Relaxed surfaces of AgCu2PTe4 (I-42m)

Miller indices refer to the conventional cell with roughly a = 6.1 Å, c = 11.7 Å. A slab's termination, or an adsorbate's site, needn't be the most stable one. Unless it was free, the lattice is the bulk crystal's, which may come from another functional.

A (112) slab (3 Ag, 6 Cu, 3 P and 12 Te atoms), relaxed in r2SCAN with the first 12 atoms held:
24
Lattice="7.1915 0 0 0 8.6891 0 0 0 22.2529" pbc="T T F"
P 4.698 0 5.685
Ag 4.613 4.345 6.408
Cu 1.025 2.071 6.502
Cu 1.025 6.618 6.502
Te 2.329 0 6.586
Te 1.944 4.345 6.817
Te 5.777 1.959 6.863
Te 5.777 6.73 6.863
Ag 1.942 0 9.412
Cu 5.538 2.172 9.412
P 1.942 4.345 9.412
Cu 5.538 6.517 9.412
Te 6.705 4.345 10.16
Te 6.514 0 10.294
Te 3.168 2.309 10.332
Te 3.168 6.38 10.332
P 6.527 0 12.829
Cu 2.921 2.181 12.895
Cu 2.921 6.508 12.895
Ag 6.378 4.345 12.985
Te 4.107 0 13.608
Te 0.524 1.983 13.806
Te 0.524 6.706 13.806
Te 3.802 4.345 13.872

A (112) slab with H added as an adsorbate (3 Ag, 6 Cu, 1 H, 3 P and 12 Te atoms), relaxed in r2SCAN with the first 12 atoms held:
25
Lattice="7.1915 0 0 0 8.6891 0 0 0 22.2529" pbc="T T F"
P 4.698 0 5.685
Ag 4.613 4.345 6.408
Cu 1.025 2.071 6.502
Cu 1.025 6.618 6.502
Te 2.329 0 6.586
Te 1.944 4.345 6.817
Te 5.777 1.959 6.863
Te 5.777 6.73 6.863
Ag 1.942 0 9.412
Cu 5.538 2.172 9.412
P 1.942 4.345 9.412
Cu 5.538 6.517 9.412
Te 6.708 4.345 10.122
Te 6.512 0 10.311
Te 3.167 2.314 10.341
Te 3.167 6.375 10.341
P 6.53 0 12.855
Cu 2.878 2.094 12.897
Ag 6.58 4.345 12.944
Cu 2.878 6.595 12.897
Te 4.131 0 13.664
Te 3.878 4.345 13.68
Te 0.53 1.959 13.861
Te 0.53 6.73 13.861
H 3.995 4.345 15.345

A (112) slab with H added as an adsorbate (3 Ag, 6 Cu, 1 H, 3 P and 12 Te atoms), relaxed in r2SCAN with the first 12 atoms held:
25
Lattice="7.1915 0 0 0 8.6891 0 0 0 22.2529" pbc="T T F"
P 4.698 0 5.685
Ag 4.613 4.345 6.408
Cu 1.025 2.071 6.502
Cu 1.025 6.618 6.502
Te 2.329 0 6.586
Te 1.944 4.345 6.817
Te 5.777 1.959 6.863
Te 5.777 6.73 6.863
Ag 1.942 0 9.412
Cu 5.538 2.172 9.412
P 1.942 4.345 9.412
Cu 5.538 6.517 9.412
Te 6.701 4.345 10.07
Te 6.526 0 10.308
Te 3.16 2.322 10.383
Te 3.16 6.367 10.383
P 6.45 0 12.846
Ag 7.184 4.345 12.768
Cu 2.798 2.22 12.944
Cu 2.798 6.469 12.944
H 5.123 4.345 13.125
Te 4.019 0 13.548
Te 0.473 1.906 13.952
Te 0.473 6.783 13.952
Te 3.731 4.345 14.09

A (112) slab with Cl added as an adsorbate (3 Ag, 1 Cl, 6 Cu, 3 P and 12 Te atoms), relaxed in r2SCAN with the first 12 atoms held:
25
Lattice="7.1915 0 0 0 8.6891 0 0 0 22.2529" pbc="T T F"
P 4.698 0 5.685
Ag 4.613 4.345 6.408
Cu 1.025 2.071 6.502
Cu 1.025 6.618 6.502
Te 2.329 0 6.586
Te 1.944 4.345 6.817
Te 5.777 1.959 6.863
Te 5.777 6.73 6.863
Ag 1.942 0 9.412
Cu 5.538 2.172 9.412
P 1.942 4.345 9.412
Cu 5.538 6.517 9.412
Te 6.71 4.345 10.119
Te 6.51 0 10.31
Te 3.173 2.316 10.347
Te 3.173 6.373 10.347
P 6.502 0 12.854
Cu 2.835 2.092 12.889
Ag 6.546 4.345 12.928
Cu 2.835 6.597 12.889
Te 3.838 4.345 13.592
Te 4.103 0 13.67
Te 0.487 1.96 13.875
Te 0.487 6.729 13.875
Cl 4.029 4.345 15.965

A (112) slab with Cl added as an adsorbate (3 Ag, 1 Cl, 6 Cu, 3 P and 12 Te atoms), relaxed in r2SCAN with the first 12 atoms held:
25
Lattice="7.1915 0 0 0 8.6891 0 0 0 22.2529" pbc="T T F"
Te 0.516 1.996 5.941
Te 3.815 4.345 5.881
Te 0.516 6.693 5.941
Te 4.096 0 6.121
Cu 2.919 2.181 6.843
Ag 6.382 4.345 6.823
Cu 2.919 6.508 6.843
P 6.519 0 6.891
Te 6.505 0 9.417
Te 3.167 2.324 9.412
Te 3.167 6.365 9.412
Te 6.688 4.345 9.659
Cu 5.525 2.176 10.349
P 1.938 4.339 10.306
Ag 1.938 0.008 10.376
Cu 5.526 6.514 10.389
Te 5.705 2.073 12.896
Te 1.84 4.456 12.857
Te 5.831 6.851 12.933
Te 2.227 8.64 13.142
Cu 1.009 2.113 13.177
Ag 4.522 4.508 13.304
P 4.606 0.088 14.027
Cu 0.952 6.646 14.012
Cl 1.396 5.27 15.675

A (112) slab (3 Ag, 6 Cu, 3 P and 12 Te atoms), relaxed in r2SCAN with the first 12 atoms held:
24
Lattice="7.1915 0 0 0 8.6891 0 0 0 22.2529" pbc="T T F"
Te 0.516 1.996 5.941
Te 3.815 4.345 5.881
Te 0.516 6.693 5.941
Te 4.096 0 6.121
Cu 2.919 2.181 6.843
Ag 6.382 4.345 6.823
Cu 2.919 6.508 6.843
P 6.519 0 6.891
Te 6.505 0 9.417
Te 3.167 2.324 9.412
Te 3.167 6.365 9.412
Te 6.688 4.345 9.659
Cu 5.526 2.175 10.327
P 1.946 4.343 10.311
Cu 5.525 6.515 10.325
Ag 1.96 8.687 10.486
Te 5.789 1.959 12.878
Te 1.971 4.348 12.891
Te 5.787 6.729 12.875
Cu 1.037 2.083 13.215
Cu 1.041 6.616 13.19
Te 2.332 0.006 13.296
Ag 4.637 4.344 13.348
P 4.749 -0.001 14.084
